Relaxed surfaces of LaZnIrGeSn (P4/nmm)

Miller indices refer to the conventional cell with roughly a = 4.4 Å, c = 10.9 Å. A slab's termination, or an adsorbate's site, needn't be the most stable one. Unless it was free, the lattice is the bulk crystal's, which may come from another functional.

A (101) slab (4 Ge, 4 Ir, 4 La, 4 Sn and 4 Zn atoms), relaxed in RPBE:
20
Lattice="4.5048 0 0 0 11.844 0 0 0 23.7199" pbc="T T F"
La 1.126 2.433 8.191
Ge 3.379 4.733 8.586
Zn 1.126 10.639 8.862
Ir 1.126 5.553 9.317
Sn 3.379 0.154 9.352
Sn 1.126 8.165 9.808
Ir 3.379 2.677 10.288
Ge 1.126 3.716 10.961
Zn 3.379 9.659 11.082
La 3.379 6.113 11.595
La 1.126 0.59 12.125
Zn 1.126 8.888 12.638
Ge 3.379 2.988 12.759
Ir 1.126 4.027 13.432
Sn 3.379 10.383 13.912
Ir 3.379 1.151 14.403
Sn 1.126 6.55 14.368
Zn 3.379 7.909 14.858
Ge 1.126 1.97 15.134
La 3.379 4.271 15.529

A (101) slab with C added as an adsorbate (1 C, 8 Ge, 8 Ir, 8 La, 8 Sn and 8 Zn atoms), relaxed in RPBE with the first 22 atoms held:
41
Lattice="9.0097 0 0 0 11.844 0 0 0 23.7199" pbc="T T F"
La 1.126 2.433 6.941
La 5.631 2.433 6.941
Ge 3.379 4.733 7.336
Ge 7.883 4.733 7.336
Zn 1.126 10.639 7.612
Zn 5.631 10.639 7.612
Sn 3.379 0.154 8.102
Sn 7.883 0.154 8.102
Ir 1.126 5.553 8.067
Ir 5.631 5.553 8.067
Sn 1.126 8.165 8.558
Sn 5.631 8.165 8.558
Ir 3.379 2.677 9.038
Ir 7.883 2.677 9.038
Ge 1.126 3.716 9.711
Ge 5.631 3.716 9.711
Zn 3.379 9.659 9.832
Zn 7.883 9.659 9.832
La 3.379 6.113 10.345
La 7.883 6.113 10.345
La 1.126 0.59 10.875
La 5.631 0.59 10.875
Zn 1.126 8.899 11.337
Zn 5.631 8.874 11.37
Ge 3.378 2.974 11.548
Ge 7.884 2.974 11.548
Ir 5.631 4.033 12.138
Ir 1.126 3.982 12.19
Sn 3.361 10.305 12.664
Sn 7.901 10.305 12.664
Sn 1.126 6.578 13.013
Ir 3.46 1.068 13.126
Ir 7.802 1.068 13.126
Sn 5.632 6.544 13.098
Zn 3.38 7.858 13.698
Zn 7.883 7.859 13.698
Ge 1.126 1.788 13.859
Ge 5.631 1.963 13.853
La 3.363 4.277 14.425
La 7.899 4.277 14.425
C 1.126 3.626 14.471

A (101) slab with C added as an adsorbate (1 C, 8 Ge, 8 Ir, 8 La, 8 Sn and 8 Zn atoms), relaxed in RPBE with the first 22 atoms held:
41
Lattice="9.0097 0 0 0 11.844 0 0 0 23.7199" pbc="T T F"
La 1.126 2.433 6.941
La 5.631 2.433 6.941
Ge 3.379 4.733 7.336
Ge 7.883 4.733 7.336
Zn 1.126 10.639 7.612
Zn 5.631 10.639 7.612
Sn 3.379 0.154 8.102
Sn 7.883 0.154 8.102
Ir 1.126 5.553 8.067
Ir 5.631 5.553 8.067
Sn 1.126 8.165 8.558
Sn 5.631 8.165 8.558
Ir 3.379 2.677 9.038
Ir 7.883 2.677 9.038
Ge 1.126 3.716 9.711
Ge 5.631 3.716 9.711
Zn 3.379 9.659 9.832
Zn 7.883 9.659 9.832
La 3.379 6.113 10.345
La 7.883 6.113 10.345
La 1.126 0.59 10.875
La 5.631 0.59 10.875
Zn 1.154 8.919 11.376
Zn 5.652 8.904 11.362
Ge 7.862 3.012 11.481
Ge 3.37 2.876 11.625
Ir 1.117 4.015 12.171
Ir 5.594 4.05 12.163
Sn 3.448 10.382 12.642
Sn 7.922 10.375 12.667
Ir 7.802 1.131 13.085
Sn 1.114 6.555 13.101
Sn 5.56 6.594 13.102
Ir 3.332 1.087 13.443
Zn 3.322 7.944 13.631
Zn 7.849 7.889 13.62
Ge 5.633 1.997 13.775
Ge 0.878 2.095 13.897
La 7.791 4.429 14.214
La 3.345 4.266 14.441
C 2.602 1.965 14.932

A (101) slab (8 Ge, 8 Ir, 8 La, 8 Sn and 8 Zn atoms), relaxed in RPBE with the first 22 atoms held:
40
Lattice="9.0097 0 0 0 11.844 0 0 0 23.7199" pbc="T T F"
La 1.126 2.433 6.941
La 5.631 2.433 6.941
Ge 3.379 4.733 7.336
Ge 7.883 4.733 7.336
Zn 1.126 10.639 7.612
Zn 5.631 10.639 7.612
Sn 3.379 0.154 8.102
Sn 7.883 0.154 8.102
Ir 1.126 5.553 8.067
Ir 5.631 5.553 8.067
Sn 1.126 8.165 8.558
Sn 5.631 8.165 8.558
Ir 3.379 2.677 9.038
Ir 7.883 2.677 9.038
Ge 1.126 3.716 9.711
Ge 5.631 3.716 9.711
Zn 3.379 9.659 9.832
Zn 7.883 9.659 9.832
La 3.379 6.113 10.345
La 7.883 6.113 10.345
La 1.126 0.59 10.875
La 5.631 0.59 10.875
Zn 1.126 8.891 11.378
Zn 5.631 8.891 11.379
Ge 3.378 2.975 11.513
Ge 7.884 2.975 11.513
Ir 1.126 4.01 12.186
Ir 5.631 4.008 12.186
Sn 3.378 10.387 12.665
Sn 7.884 10.387 12.665
Sn 1.126 6.538 13.118
Sn 5.631 6.537 13.118
Ir 3.379 1.152 13.17
Ir 7.883 1.152 13.17
Zn 3.379 7.901 13.592
Zn 7.883 7.901 13.592
Ge 1.126 1.96 13.912
Ge 5.631 1.959 13.913
La 3.378 4.265 14.289
La 7.884 4.265 14.289

A (101) slab with CH3 added as an adsorbate (1 C, 8 Ge, 3 H, 8 Ir, 8 La, 8 Sn and 8 Zn atoms), relaxed in RPBE with the first 22 atoms held:
44
Lattice="9.0097 0 0 0 11.844 0 0 0 23.7199" pbc="T T F"
La 1.126 2.433 6.941
La 5.631 2.433 6.941
Ge 3.379 4.733 7.336
Ge 7.883 4.733 7.336
Zn 1.126 10.639 7.612
Zn 5.631 10.639 7.612
Sn 3.379 0.154 8.102
Sn 7.883 0.154 8.102
Ir 1.126 5.553 8.067
Ir 5.631 5.553 8.067
Sn 1.126 8.165 8.558
Sn 5.631 8.165 8.558
Ir 3.379 2.677 9.038
Ir 7.883 2.677 9.038
Ge 1.126 3.716 9.711
Ge 5.631 3.716 9.711
Zn 3.379 9.659 9.832
Zn 7.883 9.659 9.832
La 3.379 6.113 10.345
La 7.883 6.113 10.345
La 1.126 0.59 10.875
La 5.631 0.59 10.875
Zn 1.126 8.869 11.381
Zn 5.63 8.873 11.375
Ge 3.379 2.962 11.509
Ge 7.885 2.963 11.508
Ir 1.127 3.968 12.215
Ir 5.631 3.995 12.182
Sn 3.392 10.364 12.671
Sn 7.867 10.362 12.671
Sn 1.125 6.517 13.108
Sn 5.631 6.537 13.098
Ir 3.379 1.129 13.163
Ir 7.868 1.128 13.158
Zn 3.37 7.882 13.608
Zn 7.891 7.882 13.612
Ge 1.12 1.943 13.906
Ge 5.625 1.933 13.877
La 3.398 4.27 14.28
La 7.862 4.268 14.28
C 1.108 2.404 15.972
H 1.127 1.41 16.439
H 0.206 2.912 16.366
H 1.987 2.95 16.37

A (101) slab with CH3 added as an adsorbate (1 C, 8 Ge, 3 H, 8 Ir, 8 La, 8 Sn and 8 Zn atoms), relaxed in RPBE with the first 22 atoms held:
44
Lattice="9.0097 0 0 0 11.844 0 0 0 23.7199" pbc="T T F"
La 1.126 2.433 6.941
La 5.631 2.433 6.941
Ge 3.379 4.733 7.336
Ge 7.883 4.733 7.336
Zn 1.126 10.639 7.612
Zn 5.631 10.639 7.612
Sn 3.379 0.154 8.102
Sn 7.883 0.154 8.102
Ir 1.126 5.553 8.067
Ir 5.631 5.553 8.067
Sn 1.126 8.165 8.558
Sn 5.631 8.165 8.558
Ir 3.379 2.677 9.038
Ir 7.883 2.677 9.038
Ge 1.126 3.716 9.711
Ge 5.631 3.716 9.711
Zn 3.379 9.659 9.832
Zn 7.883 9.659 9.832
La 3.379 6.113 10.345
La 7.883 6.113 10.345
La 1.126 0.59 10.875
La 5.631 0.59 10.875
Zn 1.033 8.92 11.415
Zn 5.554 8.949 11.394
Ge 3.448 2.966 11.506
Ge 7.947 2.972 11.503
Ir 5.701 3.914 12.227
Ir 1.198 3.872 12.269
Sn 3.201 10.429 12.749
Sn 7.682 10.455 12.766
Sn 5.606 6.525 13.038
Ir 2.873 1.198 13.128
Sn 1.085 6.483 13.075
Ir 7.37 1.239 13.159
Zn 3.346 7.895 13.533
Zn 7.882 7.923 13.537
Ge 5.163 1.899 13.918
Ge 0.691 1.878 13.962
La 7.767 4.313 14.306
La 3.318 4.358 14.285
C 0.622 2.38 16.018
H 8.706 2.828 16.433
H 1.478 2.976 16.38
H 0.699 1.392 16.495

A (101) slab with CH3 added as an adsorbate (1 C, 8 Ge, 3 H, 8 Ir, 8 La, 8 Sn and 8 Zn atoms), relaxed in RPBE with the first 22 atoms held:
44
Lattice="9.0097 0 0 0 11.844 0 0 0 23.7199" pbc="T T F"
La 1.126 2.433 6.941
La 5.631 2.433 6.941
Ge 3.379 4.733 7.336
Ge 7.883 4.733 7.336
Zn 1.126 10.639 7.612
Zn 5.631 10.639 7.612
Sn 3.379 0.154 8.102
Sn 7.883 0.154 8.102
Ir 1.126 5.553 8.067
Ir 5.631 5.553 8.067
Sn 1.126 8.165 8.558
Sn 5.631 8.165 8.558
Ir 3.379 2.677 9.038
Ir 7.883 2.677 9.038
Ge 1.126 3.716 9.711
Ge 5.631 3.716 9.711
Zn 3.379 9.659 9.832
Zn 7.883 9.659 9.832
La 3.379 6.113 10.345
La 7.883 6.113 10.345
La 1.126 0.59 10.875
La 5.631 0.59 10.875
Zn 1.13 8.925 11.336
Zn 5.628 8.851 11.414
Ge 3.384 2.97 11.548
Ge 7.875 2.969 11.548
Ir 1.126 4.017 12.169
Ir 5.629 4.018 12.171
Sn 3.361 10.367 12.673
Sn 7.908 10.364 12.672
Sn 1.132 6.613 12.99
Ir 3.445 1.124 13.196
Ir 7.864 1.121 13.195
Sn 5.641 6.47 13.205
Zn 3.415 7.89 13.631
Zn 7.865 7.89 13.632
Ge 1.149 1.893 13.784
Ge 5.654 2.064 13.856
La 3.116 4.325 14.45
La 8.172 4.314 14.449
C 1.226 4.475 16.394
H 1.724 5.43 16.671
H 1.834 3.649 16.824
H 0.321 4.465 17.039

A (101) slab (8 Ge, 8 Ir, 8 La, 8 Sn and 8 Zn atoms), relaxed in RPBE with the first 22 atoms held:
40
Lattice="9.0097 0 0 0 11.844 0 0 0 23.7199" pbc="T T F"
La 1.126 2.433 6.941
La 5.631 2.433 6.941
Ge 3.379 4.733 7.336
Ge 7.883 4.733 7.336
Zn 1.126 10.639 7.612
Zn 5.631 10.639 7.612
Sn 3.379 0.154 8.102
Sn 7.883 0.154 8.102
Ir 1.126 5.553 8.067
Ir 5.631 5.553 8.067
Sn 1.126 8.165 8.558
Sn 5.631 8.165 8.558
Ir 3.379 2.677 9.038
Ir 7.883 2.677 9.038
Ge 1.126 3.716 9.711
Ge 5.631 3.716 9.711
Zn 3.379 9.659 9.832
Zn 7.883 9.659 9.832
La 3.379 6.113 10.345
La 7.883 6.113 10.345
La 1.126 0.59 10.875
La 5.631 0.59 10.875
Zn 1.214 8.934 11.407
Zn 5.716 8.936 11.406
Ge 3.315 2.964 11.511
Ge 7.821 2.964 11.511
Ir 1.06 3.906 12.237
Ir 5.566 3.91 12.236
Sn 3.569 10.446 12.764
Sn 8.073 10.443 12.76
Ir 3.916 1.219 13.137
Ir 8.419 1.218 13.138
Sn 1.184 6.498 13.056
Sn 5.689 6.503 13.061
Zn 3.418 7.908 13.528
Zn 7.929 7.907 13.531
Ge 1.595 1.914 13.953
Ge 6.101 1.916 13.957
La 3.506 4.312 14.308
La 8.011 4.313 14.309
